Relaxed surfaces of CsSbCl3 (Pm-3m)

Miller indices refer to the conventional cell with roughly a = 5.5 Å. A slab's termination, or an adsorbate's site, needn't be the most stable one. Unless it was free, the lattice is the bulk crystal's, which may come from another functional.

A (211) slab (18 Cl, 6 Cs and 6 Sb atoms), relaxed in r2SCAN+rVV10:
30
Lattice="7.7512 0 0 0 9.4933 0 0 0 29.8055" pbc="T T F"
Cl 2.123 8.232 8.532
Sb 3.777 6.453 8.793
Cl 7.265 1.326 9.509
Cs 3.706 1.723 9.754
Cl 5.87 4.66 10.465
Cl 2.436 5.295 10.47
Sb 7.699 3.118 11.238
Cs 0.015 7.861 11.554
Cl 4.041 8.204 11.803
Cl 1.81 1.477 12.735
Cl 5.621 1.678 12.865
Cl 0.119 4.756 13.528
Cs 3.944 4.805 13.79
Sb 3.895 0.096 13.866
Cl 5.805 8.15 14.846
Cl 1.93 7.672 14.96
Sb 0.019 6.233 15.939
Cs 0.068 1.524 16.016
Cl 3.994 1.573 16.277
Cl 1.746 4.651 16.941
Cl 5.685 4.852 17.07
Cl 0.166 7.618 18.002
Cs 3.89 7.961 18.252
Sb 3.823 3.211 18.568
Cl 6.312 1.034 19.336
Cl 1.995 1.669 19.34
Cs 7.581 4.606 20.051
Cl 3.389 5.003 20.297
Sb 7.652 9.369 21.012
Cl 5.998 7.59 21.273

A (211) slab (18 Cl, 6 Cs and 6 Sb atoms), relaxed in r2SCAN+rVV10 with the first 10 atoms held:
30
Lattice="7.7512 0 0 0 9.4933 0 0 0 28.6867" pbc="T T F"
Sb 0 3.164 12.665
Cs 0 7.911 12.665
Cl 3.876 7.911 12.665
Cl 1.938 1.582 13.784
Cl 5.813 1.582 13.784
Sb 3.876 0 14.903
Cl 0 4.747 14.903
Cs 3.876 4.747 14.903
Cl 1.938 7.911 16.022
Cl 5.813 7.911 16.022
Sb 0 1.415 8.222
Cl 3.876 5.089 8.175
Cs 0 5.359 8.349
Cl 2.097 8.024 9.438
Cl 5.654 8.024 9.438
Cs 3.876 1.691 9.954
Sb 3.876 6.493 10.247
Cl 0 1.339 10.734
Cl 1.807 4.658 11.487
Cl 5.944 4.658 11.487
Cl 3.876 1.523 16.882
Cs 0 1.606 17.233
Sb 0 6.235 17.369
Cl 1.906 4.739 18.162
Cl 5.845 4.739 18.162
Cs 3.876 7.937 19.089
Cl 0 7.733 19.319
Sb 3.876 2.998 19.989
Cl 2.098 1.327 20.089
Cl 5.654 1.327 20.089

A (110) slab (12 Cl, 4 Cs and 4 Sb atoms), relaxed in r2SCAN+rVV10 with the first 8 atoms held:
20
Lattice="5.481 0 0 0 7.7512 0 0 0 31.8825" pbc="T T F"
Sb 0 0 14.003
Cl 2.74 0 14.003
Cs 2.74 3.876 14.003
Cl 0 1.938 15.941
Cl 0 5.813 15.941
Cs 2.74 0 17.879
Sb 0 3.876 17.879
Cl 2.74 3.876 17.879
Cl 0 5.934 8.63
Sb 0 3.762 9.755
Cl 2.74 3.898 10.302
Cs 2.74 7.494 10.39
Cl 0 1.803 12.16
Cl 0 5.865 12.321
Cl 0 1.99 19.561
Cl 0 5.679 19.723
Cs 2.74 3.618 21.492
Cl 2.74 0.023 21.581
Sb 0 7.637 22.128
Cl 0 2.058 23.253

A (221) slab (18 Cl, 6 Cs and 6 Sb atoms), relaxed in r2SCAN+rVV10 with the first 10 atoms held:
30
Lattice="7.7512 0 0 3.8756 11.6269 0 0 0 26.4284" pbc="T T F"
Cl 3.876 1.292 11.844
Cs 7.751 1.292 11.844
Sb 3.876 3.876 12.757
Cl 5.813 9.689 12.757
Cl 9.689 9.689 12.757
Cl 3.876 6.459 13.671
Cs 7.751 6.459 13.671
Cl 1.938 3.23 14.584
Cl 5.813 3.23 14.584
Sb 3.876 9.043 14.584
Sb 7.751 4.611 7.285
Cs 3.876 2.476 8.61
Cl 7.751 2.566 8.662
Cl 7.751 6.383 8.96
Cl 5.928 10.909 9.279
Cl 9.574 10.909 9.279
Cs 3.876 7.809 10.151
Sb 7.751 9.842 10.571
Cl 2.09 4.552 11.118
Cl 5.661 4.552 11.118
Cs 3.876 0.143 15.189
Cl 3.876 11.463 15.293
Cl 5.936 8.045 16.512
Cl 9.566 8.045 16.512
Sb 7.751 2.602 16.668
Cs 3.876 4.956 17.091
Cl 7.751 4.971 17.192
Sb 7.751 8.846 18.001
Cl 1.872 2.136 18.185
Cl 5.879 2.136 18.185

A (100) slab (18 Cl, 6 Cs and 6 Sb atoms), relaxed in r2SCAN+rVV10:
30
Lattice="7.7512 0 0 0 7.7512 0 0 0 32.8229" pbc="T T F"
Sb 0.634 0 7.732
Cl 1.862 1.801 8.815
Cl 1.862 5.95 8.815
Cl 4.066 3.876 11.025
Cs 3.819 0 11.124
Cs 0.055 3.876 11.077
Cl 7.481 0 11.182
Cl 1.888 1.927 13.603
Sb 3.854 3.876 13.551
Cl 1.888 5.824 13.603
Sb 7.679 0 13.653
Cl 5.772 1.946 13.754
Cl 5.772 5.806 13.754
Cl 3.798 3.876 16.301
Cs 3.825 0 16.412
Cs 7.7 3.876 16.411
Cl 7.674 0 16.521
Cl 1.896 1.93 19.068
Cl 1.896 5.821 19.068
Cl 5.763 1.948 19.22
Sb 3.804 3.876 19.17
Cl 5.763 5.803 19.22
Sb 7.729 0 19.272
Cl 3.605 3.876 21.641
Cs 3.93 0 21.746
Cs 7.695 3.876 21.698
Cl 0.19 0 21.798
Cl 5.738 2.074 24.008
Cl 5.738 5.677 24.008
Sb 4.51 3.876 25.091

A (210) slab (36 Cl, 12 Cs and 12 Sb atoms), relaxed in r2SCAN+rVV10 with the first 24 atoms held:
60
Lattice="10.9619 0 0 0 12.2558 0 0 0 31.0869" pbc="T T F"
Cl 0 0 13.092
Cl 5.481 0 13.092
Cs 2.74 6.128 13.092
Cs 8.221 6.128 13.092
Cl 0 3.677 14.318
Cl 5.481 3.677 14.318
Sb 0 9.805 14.318
Cl 2.74 9.805 14.318
Sb 5.481 9.805 14.318
Cl 8.221 9.805 14.318
Cs 2.74 1.226 15.543
Cs 8.221 1.226 15.543
Cl 0 7.353 15.543
Cl 5.481 7.353 15.543
Sb 0 4.902 16.769
Cl 2.74 4.902 16.769
Sb 5.481 4.902 16.769
Cl 8.221 4.902 16.769
Cl 0 11.03 16.769
Cl 5.481 11.03 16.769
Cl 0 2.451 17.995
Cl 5.481 2.451 17.995
Cs 2.74 8.579 17.995
Cs 8.221 8.579 17.995
Cl 0.057 9.83 8.627
Cs 2.939 3.883 8.828
Sb 0.08 7.403 8.921
Sb 5.666 7.371 8.869
Cl 8.058 7.658 9.548
Cl 5.231 1.09 9.619
Cl 0.338 1.352 9.556
Cl 2.509 7.427 9.599
Cl 5.4 5.621 10.586
Cl 0.101 4.86 10.806
Cs 2.71 10.908 10.843
Cs 8.252 10.976 10.83
Sb 5.506 2.471 11.711
Cl 8.207 2.307 11.845
Sb 0.02 2.482 11.761
Cl 2.769 2.426 12.044
Cl 10.934 8.604 12.114
Cl 5.458 8.747 12.066
Cl 8.25 0.025 19.043
Cl 10.939 5.96 19.021
Cl 5.453 6.103 18.973
Cl 2.726 0.144 19.242
Sb 5.501 12.225 19.326
Sb 0.025 12.236 19.376
Cs 8.191 3.799 20.244
Cs 2.771 3.731 20.257
Cl 5.582 9.846 20.281
Cl 10.881 9.086 20.501
Cl 5.819 1.099 21.531
Cl 10.712 1.361 21.468
Cl 2.577 7.048 21.539
Cl 7.99 7.28 21.488
Sb 0.185 7.336 22.218
Sb 5.561 7.304 22.166
Cs 8.42 10.824 22.259
Cl 5.537 4.877 22.46

A (111) slab (30 Cl, 10 Cs and 10 Sb atoms), relaxed in r2SCAN+rVV10:
50
Lattice="7.7512 0 0 0 13.4255 0 0 0 32.2022" pbc="T T F"
Sb 0 0.671 8.502
Cl 0 10.372 9.34
Cs 3.876 10.509 9.797
Cl 3.876 4.436 9.986
Cl 1.914 7.452 9.994
Cl 5.837 7.452 9.994
Cl 1.781 13.391 10.038
Cl 5.97 13.391 10.038
Cs 0 4.489 10.203
Sb 3.876 2.233 11.055
Sb 0 8.713 11.098
Cl 2.092 3.069 12.693
Cl 5.659 3.069 12.693
Cl 1.861 10.089 12.678
Cl 5.89 10.089 12.678
Cs 3.876 6.581 13.032
Cs 0 13.326 13.143
Cl 3.876 13.328 13.059
Cl 0 6.654 13.212
Sb 3.876 11.167 14.404
Sb 0 4.354 14.466
Cl 2.094 12.173 15.904
Cl 5.658 12.173 15.904
Cl 0 2.238 16.101
Cs 3.876 2.238 16.101
Cs 0 8.95 16.101
Cl 3.876 8.95 16.101
Cl 2.094 5.728 16.298
Cl 5.658 5.728 16.298
Sb 0 0.121 17.736
Sb 3.876 6.733 17.799
Cl 0 11.247 18.991
Cs 0 4.574 19.059
Cl 3.876 4.573 19.143
Cs 3.876 11.319 19.17
Cl 2.092 1.406 19.509
Cl 5.659 1.406 19.509
Cl 1.861 7.811 19.524
Cl 5.89 7.811 19.524
Sb 3.876 2.242 21.147
Sb 0 9.188 21.104
Cs 0 13.411 21.999
Cl 3.876 0.04 22.216
Cl 1.781 4.51 22.164
Cl 5.97 4.51 22.164
Cl 1.914 10.449 22.208
Cl 5.837 10.449 22.208
Cs 3.876 7.391 22.405
Cl 0 7.529 22.862
Sb 0 3.804 23.7
